Relaxed structures from a DFT study of HCl adsorbed on bare β-Si3N4(0001)

They can include metastable forms and reference structures, such as a clean host or a free molecule. Learned potentials proposed many of the starting structures, and made any amorphous part.

A slab (ClH19N60Si45), relaxed in r2SCAN+rVV10 with the first 60 atoms held:
125
Lattice="13.1581 0 0 -6.5791 11.3953 0 0 0 24" pbc="T T F"
H 10.907 0.976 5
H 6.859 1.361 5
H 1.971 1.461 5
H 4.328 4.775 5
H 0.28 5.159 5
H 8.55 5.26 5
H -2.251 8.573 5
H 6.859 8.957 5
H 1.971 9.058 5
H 4.546 1.866 5.36
H -0.657 2.727 5.36
H 9.268 3.005 5.359
H -2.033 5.664 5.36
H 5.922 6.525 5.36
H 2.689 6.803 5.359
H 4.546 9.463 5.36
H -0.657 10.323 5.36
H -3.89 10.602 5.359
N 8.772 0 6.197
Si 10.487 0.212 6.197
Si 7.731 1.379 6.197
Si 1.52 2.207 6.197
N -0.203 2.392 6.197
N 4.609 2.426 6.197
N 8.752 2.779 6.197
N 2.193 3.798 6.197
Si 3.908 4.011 6.197
Si 1.152 5.177 6.197
Si 8.099 6.006 6.197
N -1.97 6.225 6.197
N 6.376 6.191 6.197
N 2.173 6.577 6.197
N -4.386 7.597 6.197
Si -2.672 7.809 6.197
Si 7.731 8.975 6.197
Si 1.52 9.804 6.197
N -0.203 9.989 6.197
N 4.609 10.023 6.197
N -4.406 10.375 6.197
N 4.386 0 7.649
N 10.985 1.02 7.649
N 1.97 1.372 7.649
N 6.782 1.406 7.649
Si 5.059 1.591 7.649
Si -1.152 2.42 7.649
Si 9.251 3.586 7.649
N -2.193 3.799 7.649
N 4.406 4.818 7.649
N 0.203 5.205 7.649
N 8.549 5.171 7.649
Si -1.52 5.389 7.649
Si 5.427 6.218 7.649
Si 2.672 7.384 7.649
N 4.386 7.597 7.649
N -2.173 8.617 7.649
N 1.97 8.969 7.649
N 6.782 9.003 7.649
Si 5.059 9.188 7.649
Si -1.152 10.017 7.649
Si -3.908 11.183 7.649
N 8.771 0.001 9.116
Si 10.5 0.185 9.072
Si 7.745 1.405 9.073
Si 1.487 2.21 9.07
N -0.237 2.356 9.115
N 4.653 2.419 9.112
N 8.735 2.824 9.115
N 2.187 3.799 9.12
Si 3.916 3.985 9.071
Si 1.162 5.21 9.095
Si 8.065 6.006 9.072
N -1.933 6.216 9.111
N 6.346 6.155 9.114
N 2.159 6.621 9.113
N 8.771 7.597 9.119
Si -2.659 7.783 9.069
Si 7.747 9.005 9.072
Si 1.49 9.802 9.073
N -0.234 9.953 9.115
N 4.656 10.017 9.113
N -4.419 10.42 9.115
N 10.893 1.028 10.547
N 6.816 1.326 10.548
N 2.023 1.443 10.541
N 4.318 4.832 10.538
N 8.598 5.241 10.549
N -2.263 8.63 10.542
N 6.817 8.928 10.545
N 2.03 9.037 10.542
N 4.388 0.002 10.593
Si 5.08 1.585 10.637
Si -1.175 2.4 10.638
Si 9.246 3.611 10.638
N 10.962 3.795 10.596
N 0.229 5.142 10.569
Si -1.501 5.373 10.621
Si 5.399 6.204 10.633
Si 2.675 7.398 10.64
N 4.391 7.599 10.583
Si 5.082 9.174 10.633
Si -1.173 10.005 10.636
Si -3.906 11.215 10.636
Si 7.958 1.461 11.792
Si 1.336 2.373 11.78
Si 3.848 3.779 11.778
Si 7.899 6.16 11.79
Si -2.728 7.58 11.782
Si -5.209 9.074 11.793
Si 1.332 9.942 11.79
Si 3.87 11.361 11.79
Si 1.286 5.303 11.91
N -0.244 2.353 12.037
N 4.638 2.409 12.034
N 8.76 2.823 12.044
N -1.963 6.195 12.027
N 6.321 6.176 12.043
N 2.171 6.639 12.034
N -0.249 9.961 12.041
N 4.653 9.99 12.042
N -4.392 10.425 12.042
N 2.186 3.809 12.259
N 8.76 7.603 12.261
N 2.191 11.387 12.259
Cl -0.106 5.239 13.808
H 0.85 4.723 14.516

A slab (ClH19N60Si45), relaxed in r2SCAN+rVV10 with the first 60 atoms held:
125
Lattice="13.1581 0 0 -6.5791 11.3953 0 0 0 24" pbc="T T F"
H 10.907 0.976 5
H 6.859 1.361 5
H 1.971 1.461 5
H 4.328 4.775 5
H 0.28 5.159 5
H 8.55 5.26 5
H -2.251 8.573 5
H 6.859 8.957 5
H 1.971 9.058 5
H 4.546 1.866 5.36
H -0.657 2.727 5.36
H 9.268 3.005 5.359
H -2.033 5.664 5.36
H 5.922 6.525 5.36
H 2.689 6.803 5.359
H 4.546 9.463 5.36
H -0.657 10.323 5.36
H -3.89 10.602 5.359
N 8.772 0 6.197
Si 10.487 0.212 6.197
Si 7.731 1.379 6.197
Si 1.52 2.207 6.197
N -0.203 2.392 6.197
N 4.609 2.426 6.197
N 8.752 2.779 6.197
N 2.193 3.798 6.197
Si 3.908 4.011 6.197
Si 1.152 5.177 6.197
Si 8.099 6.006 6.197
N -1.97 6.225 6.197
N 6.376 6.191 6.197
N 2.173 6.577 6.197
N -4.386 7.597 6.197
Si -2.672 7.809 6.197
Si 7.731 8.975 6.197
Si 1.52 9.804 6.197
N -0.203 9.989 6.197
N 4.609 10.023 6.197
N -4.406 10.375 6.197
N 4.386 0 7.649
N 10.985 1.02 7.649
N 1.97 1.372 7.649
N 6.782 1.406 7.649
Si 5.059 1.591 7.649
Si -1.152 2.42 7.649
Si 9.251 3.586 7.649
N -2.193 3.799 7.649
N 4.406 4.818 7.649
N 0.203 5.205 7.649
N 8.549 5.171 7.649
Si -1.52 5.389 7.649
Si 5.427 6.218 7.649
Si 2.672 7.384 7.649
N 4.386 7.597 7.649
N -2.173 8.617 7.649
N 1.97 8.969 7.649
N 6.782 9.003 7.649
Si 5.059 9.188 7.649
Si -1.152 10.017 7.649
Si -3.908 11.183 7.649
N 8.771 0 9.122
Si 10.502 0.183 9.073
Si 7.749 1.408 9.073
Si 1.484 2.212 9.067
N -0.234 2.355 9.113
N 4.647 2.414 9.113
N 8.74 2.821 9.112
N 2.193 3.797 9.116
Si 3.922 3.985 9.072
Si 1.17 5.207 9.071
Si 8.067 6.008 9.072
N -1.926 6.22 9.109
N 6.345 6.16 9.111
N 2.16 6.621 9.114
N 8.759 7.6 9.119
Si -2.669 7.785 9.068
Si 7.723 9 9.125
Si 1.487 9.804 9.073
N -0.235 9.962 9.112
N 4.653 10.015 9.109
N -4.425 10.414 9.114
N 10.892 1.042 10.542
N 6.811 1.344 10.543
N 2.018 1.433 10.541
N 4.322 4.825 10.545
N 0.243 5.121 10.542
N 8.61 5.239 10.535
N -2.265 8.633 10.535
N 1.998 9.034 10.547
N 4.393 0.001 10.605
Si 5.084 1.587 10.634
Si -1.179 2.409 10.633
Si 9.255 3.619 10.631
N -2.188 3.803 10.585
Si -1.49 5.381 10.631
Si 5.41 6.205 10.635
Si 2.674 7.418 10.637
N 4.39 7.596 10.582
N 6.82 9.007 10.621
Si 5.072 9.183 10.638
Si -1.169 9.989 10.63
Si -3.886 11.216 10.567
Si 10.402 0.002 11.788
Si 7.935 1.495 11.801
Si 1.327 2.375 11.778
Si 3.871 3.778 11.795
Si 1.375 5.277 11.793
Si 7.927 6.158 11.788
Si -2.725 7.547 11.757
Si 1.321 9.963 11.796
N -0.249 2.372 12.035
N 4.628 2.388 12.043
N 8.763 2.84 12.039
N -1.899 6.205 12.031
N 6.345 6.152 12.023
N 2.191 6.627 12.042
N -0.261 9.97 12.044
N 4.507 9.978 12.003
N -4.402 10.391 11.984
Si 7.74 9.026 12.093
N -4.369 7.585 12.221
N 8.73 0.026 12.266
N 2.192 3.805 12.254
H -3.821 10.593 12.791
Cl 6.763 9.076 13.865

A slab (ClH19N60Si45), relaxed in r2SCAN+rVV10 with the first 60 atoms held:
125
Lattice="13.1581 0 0 -6.5791 11.3953 0 0 0 24" pbc="T T F"
H 10.907 0.976 5
H 6.859 1.361 5
H 1.971 1.461 5
H 4.328 4.775 5
H 0.28 5.159 5
H 8.55 5.26 5
H -2.251 8.573 5
H 6.859 8.957 5
H 1.971 9.058 5
H 4.546 1.866 5.36
H -0.657 2.727 5.36
H 9.268 3.005 5.359
H -2.033 5.664 5.36
H 5.922 6.525 5.36
H 2.689 6.803 5.359
H 4.546 9.463 5.36
H -0.657 10.323 5.36
H -3.89 10.602 5.359
N 8.772 0 6.197
Si 10.487 0.212 6.197
Si 7.731 1.379 6.197
Si 1.52 2.207 6.197
N -0.203 2.392 6.197
N 4.609 2.426 6.197
N 8.752 2.779 6.197
N 2.193 3.798 6.197
Si 3.908 4.011 6.197
Si 1.152 5.177 6.197
Si 8.099 6.006 6.197
N -1.97 6.225 6.197
N 6.376 6.191 6.197
N 2.173 6.577 6.197
N -4.386 7.597 6.197
Si -2.672 7.809 6.197
Si 7.731 8.975 6.197
Si 1.52 9.804 6.197
N -0.203 9.989 6.197
N 4.609 10.023 6.197
N -4.406 10.375 6.197
N 4.386 0 7.649
N 10.985 1.02 7.649
N 1.97 1.372 7.649
N 6.782 1.406 7.649
Si 5.059 1.591 7.649
Si -1.152 2.42 7.649
Si 9.251 3.586 7.649
N -2.193 3.799 7.649
N 4.406 4.818 7.649
N 0.203 5.205 7.649
N 8.549 5.171 7.649
Si -1.52 5.389 7.649
Si 5.427 6.218 7.649
Si 2.672 7.384 7.649
N 4.386 7.597 7.649
N -2.173 8.617 7.649
N 1.97 8.969 7.649
N 6.782 9.003 7.649
Si 5.059 9.188 7.649
Si -1.152 10.017 7.649
Si -3.908 11.183 7.649
N 8.771 0.005 9.118
Si 10.495 0.177 9.065
Si 7.744 1.408 9.074
Si 1.497 2.221 9.058
N -0.232 2.355 9.116
N 4.64 2.419 9.108
N 8.742 2.823 9.117
N 2.179 3.804 9.129
Si 3.912 3.994 9.072
Si 1.146 5.225 9.135
Si 8.065 6.003 9.074
N -1.933 6.21 9.108
N 6.35 6.165 9.107
N 2.159 6.622 9.111
N -4.385 7.593 9.123
Si -2.656 7.78 9.073
Si 7.747 8.998 9.072
Si 1.488 9.802 9.075
N -0.236 9.962 9.114
N 4.655 10.02 9.109
N -4.423 10.419 9.112
N 10.911 1.014 10.55
N 6.809 1.333 10.545
N 1.973 1.424 10.535
N 4.337 4.845 10.524
N -2.27 8.647 10.538
N 6.813 8.938 10.538
N 2.034 9.04 10.534
N 4.377 0.013 10.593
Si 5.074 1.593 10.633
Si -1.212 2.403 10.563
Si 9.232 3.612 10.647
N 10.962 3.79 10.621
N 0.228 5.161 10.619
N 8.575 5.229 10.553
Si -1.497 5.39 10.636
Si 5.406 6.219 10.626
Si 2.677 7.392 10.642
N 4.394 7.606 10.566
Si 5.081 9.173 10.627
Si -1.179 10.014 10.633
Si -3.913 11.2 10.634
Si 7.949 1.441 11.795
Si 1.466 2.426 11.77
Si 3.877 3.82 11.784
Si 7.9 6.172 11.797
Si -2.757 7.607 11.786
Si -5.235 9.09 11.803
Si 1.325 9.907 11.799
Si 3.85 11.338 11.785
N -0.186 2.36 11.997
N 4.619 2.417 12.022
N 8.776 2.789 12.042
N -2.084 6.182 11.991
N 6.319 6.183 12.039
N 2.175 6.672 12.034
N -0.256 9.973 12.035
N 4.667 9.99 12.041
N -4.417 10.444 12.046
Si 1.204 5.376 12.085
N 2.224 3.849 12.236
N 8.731 7.63 12.267
N 2.182 11.366 12.255
H -0.539 2.985 12.723
Cl 0.097 5.151 13.812

A slab (ClH19N60Si45), relaxed in r2SCAN+rVV10 with the first 60 atoms held:
125
Lattice="13.1581 0 0 -6.5791 11.3953 0 0 0 24" pbc="T T F"
H 10.907 0.976 5
H 6.859 1.361 5
H 1.971 1.461 5
H 4.328 4.775 5
H 0.28 5.159 5
H 8.55 5.26 5
H -2.251 8.573 5
H 6.859 8.957 5
H 1.971 9.058 5
H 4.546 1.866 5.36
H -0.657 2.727 5.36
H 9.268 3.005 5.359
H -2.033 5.664 5.36
H 5.922 6.525 5.36
H 2.689 6.803 5.359
H 4.546 9.463 5.36
H -0.657 10.323 5.36
H -3.89 10.602 5.359
N 8.772 0 6.197
Si 10.487 0.212 6.197
Si 7.731 1.379 6.197
Si 1.52 2.207 6.197
N -0.203 2.392 6.197
N 4.609 2.426 6.197
N 8.752 2.779 6.197
N 2.193 3.798 6.197
Si 3.908 4.011 6.197
Si 1.152 5.177 6.197
Si 8.099 6.006 6.197
N -1.97 6.225 6.197
N 6.376 6.191 6.197
N 2.173 6.577 6.197
N -4.386 7.597 6.197
Si -2.672 7.809 6.197
Si 7.731 8.975 6.197
Si 1.52 9.804 6.197
N -0.203 9.989 6.197
N 4.609 10.023 6.197
N -4.406 10.375 6.197
N 4.386 0 7.649
N 10.985 1.02 7.649
N 1.97 1.372 7.649
N 6.782 1.406 7.649
Si 5.059 1.591 7.649
Si -1.152 2.42 7.649
Si 9.251 3.586 7.649
N -2.193 3.799 7.649
N 4.406 4.818 7.649
N 0.203 5.205 7.649
N 8.549 5.171 7.649
Si -1.52 5.389 7.649
Si 5.427 6.218 7.649
Si 2.672 7.384 7.649
N 4.386 7.597 7.649
N -2.173 8.617 7.649
N 1.97 8.969 7.649
N 6.782 9.003 7.649
Si 5.059 9.188 7.649
Si -1.152 10.017 7.649
Si -3.908 11.183 7.649
Si 10.501 0.194 9.075
Si 7.748 1.398 9.07
Si 1.484 2.199 9.125
N -0.232 2.356 9.106
N 4.658 2.408 9.118
N 8.732 2.816 9.106
N 2.204 3.789 9.115
Si 3.926 3.981 9.078
Si 1.176 5.19 9.069
Si 8.063 6 9.074
N -1.927 6.214 9.114
N 6.346 6.168 9.115
N 2.161 6.617 9.108
N -4.384 7.596 9.136
Si -2.648 7.776 9.073
Si 7.75 8.993 9.057
Si 1.493 9.805 9.073
N -0.236 9.95 9.117
N 4.656 10.019 9.111
N -4.411 10.404 9.114
N 2.193 11.392 9.108
N 10.892 1.044 10.537
N 6.825 1.304 10.545
N 4.336 4.829 10.549
N 0.241 5.123 10.527
N 8.597 5.217 10.536
N 6.812 8.949 10.527
N 2.03 9.044 10.544
N 1.984 1.416 10.604
Si 5.098 1.593 10.649
Si -1.144 2.416 10.644
Si 9.264 3.592 10.623
N 10.963 3.792 10.562
Si -1.477 5.348 10.623
Si 5.394 6.21 10.631
Si 2.657 7.402 10.637
N 4.381 7.603 10.592
N -2.25 8.612 10.561
Si 5.056 9.186 10.632
Si -1.157 9.993 10.642
Si -3.896 11.255 10.562
N -2.191 11.387 10.635
Si 10.478 0.001 11.801
Si 7.963 1.467 11.794
Si 3.846 3.764 11.794
Si 1.39 5.232 11.774
Si 7.928 6.083 11.812
Si -2.663 7.519 11.786
Si 7.913 8.89 11.769
Si 1.348 9.96 11.796
N -0.255 2.361 12.023
N 4.71 2.435 12.033
N 8.749 2.839 12.036
N -1.913 6.14 12.049
N 6.353 6.259 12.028
N 2.147 6.625 12.025
N -0.235 9.962 12.047
N 4.665 10.008 12.04
N -4.403 10.291 11.956
Si 1.358 2.194 12.088
N 2.192 3.797 12.221
N 8.788 0.006 12.26
N -4.348 7.529 12.285
H -3.847 10.486 12.782
Cl 2.036 1.276 13.814

A slab (ClH19N60Si45), relaxed in r2SCAN+rVV10 with the first 60 atoms held:
125
Lattice="13.1581 0 0 -6.5791 11.3953 0 0 0 24" pbc="T T F"
H 10.907 0.976 5
H 6.859 1.361 5
H 1.971 1.461 5
H 4.328 4.775 5
H 0.28 5.159 5
H 8.55 5.26 5
H -2.251 8.573 5
H 6.859 8.957 5
H 1.971 9.058 5
H 4.546 1.866 5.36
H -0.657 2.727 5.36
H 9.268 3.005 5.359
H -2.033 5.664 5.36
H 5.922 6.525 5.36
H 2.689 6.803 5.359
H 4.546 9.463 5.36
H -0.657 10.323 5.36
H -3.89 10.602 5.359
N 8.772 0 6.197
Si 10.487 0.212 6.197
Si 7.731 1.379 6.197
Si 1.52 2.207 6.197
N -0.203 2.392 6.197
N 4.609 2.426 6.197
N 8.752 2.779 6.197
N 2.193 3.798 6.197
Si 3.908 4.011 6.197
Si 1.152 5.177 6.197
Si 8.099 6.006 6.197
N -1.97 6.225 6.197
N 6.376 6.191 6.197
N 2.173 6.577 6.197
N -4.386 7.597 6.197
Si -2.672 7.809 6.197
Si 7.731 8.975 6.197
Si 1.52 9.804 6.197
N -0.203 9.989 6.197
N 4.609 10.023 6.197
N -4.406 10.375 6.197
N 4.386 0 7.649
N 10.985 1.02 7.649
N 1.97 1.372 7.649
N 6.782 1.406 7.649
Si 5.059 1.591 7.649
Si -1.152 2.42 7.649
Si 9.251 3.586 7.649
N -2.193 3.799 7.649
N 4.406 4.818 7.649
N 0.203 5.205 7.649
N 8.549 5.171 7.649
Si -1.52 5.389 7.649
Si 5.427 6.218 7.649
Si 2.672 7.384 7.649
N 4.386 7.597 7.649
N -2.173 8.617 7.649
N 1.97 8.969 7.649
N 6.782 9.003 7.649
Si 5.059 9.188 7.649
Si -1.152 10.017 7.649
Si -3.908 11.183 7.649
Si 10.503 0.188 9.074
Si 7.748 1.404 9.071
Si 1.486 2.2 9.095
N -0.234 2.357 9.113
N 4.657 2.416 9.115
N 8.735 2.823 9.113
N 2.196 3.793 9.12
Si 3.921 3.981 9.07
Si 1.169 5.198 9.071
Si 8.065 6.005 9.072
N -1.925 6.216 9.114
N 6.344 6.157 9.115
N 2.158 6.619 9.112
N -4.385 7.596 9.119
Si -2.654 7.781 9.072
Si 7.747 8.999 9.069
Si 1.489 9.804 9.073
N -0.234 9.951 9.115
N 4.656 10.015 9.115
N -4.417 10.412 9.111
N 2.193 11.394 9.116
N 10.896 1.038 10.542
N 6.821 1.323 10.547
N 4.317 4.83 10.541
N 0.235 5.121 10.538
N 8.597 5.238 10.545
N -2.259 8.624 10.549
N 6.816 8.919 10.542
N 2.023 9.038 10.548
N 4.391 -0.001 10.597
N 2.012 1.426 10.568
Si 5.088 1.582 10.638
Si -1.165 2.416 10.64
Si 9.252 3.613 10.634
N 10.961 3.801 10.583
Si -1.493 5.373 10.633
Si 5.399 6.204 10.636
Si 2.666 7.406 10.637
N 4.383 7.598 10.593
Si 5.08 9.175 10.636
Si -1.171 10 10.638
Si -3.903 11.208 10.621
Si 7.964 1.469 11.79
Si 3.857 3.77 11.78
Si 1.383 5.243 11.778
Si 7.904 6.146 11.793
Si -2.705 7.559 11.791
Si -5.201 9.042 11.782
Si 1.335 9.96 11.792
Si 3.883 11.377 11.791
Si 1.345 2.261 11.91
N -0.255 2.358 12.034
N 4.664 2.411 12.037
N 8.76 2.833 12.042
N -1.93 6.185 12.043
N 6.325 6.178 12.042
N 2.174 6.612 12.034
N -0.245 9.974 12.044
N 4.656 9.998 12.041
N -4.385 10.398 12.027
N 8.78 0.003 12.259
N 2.188 3.788 12.259
N 8.773 7.584 12.261
Cl 2.109 1.091 13.805
H 2.093 2.181 14.509
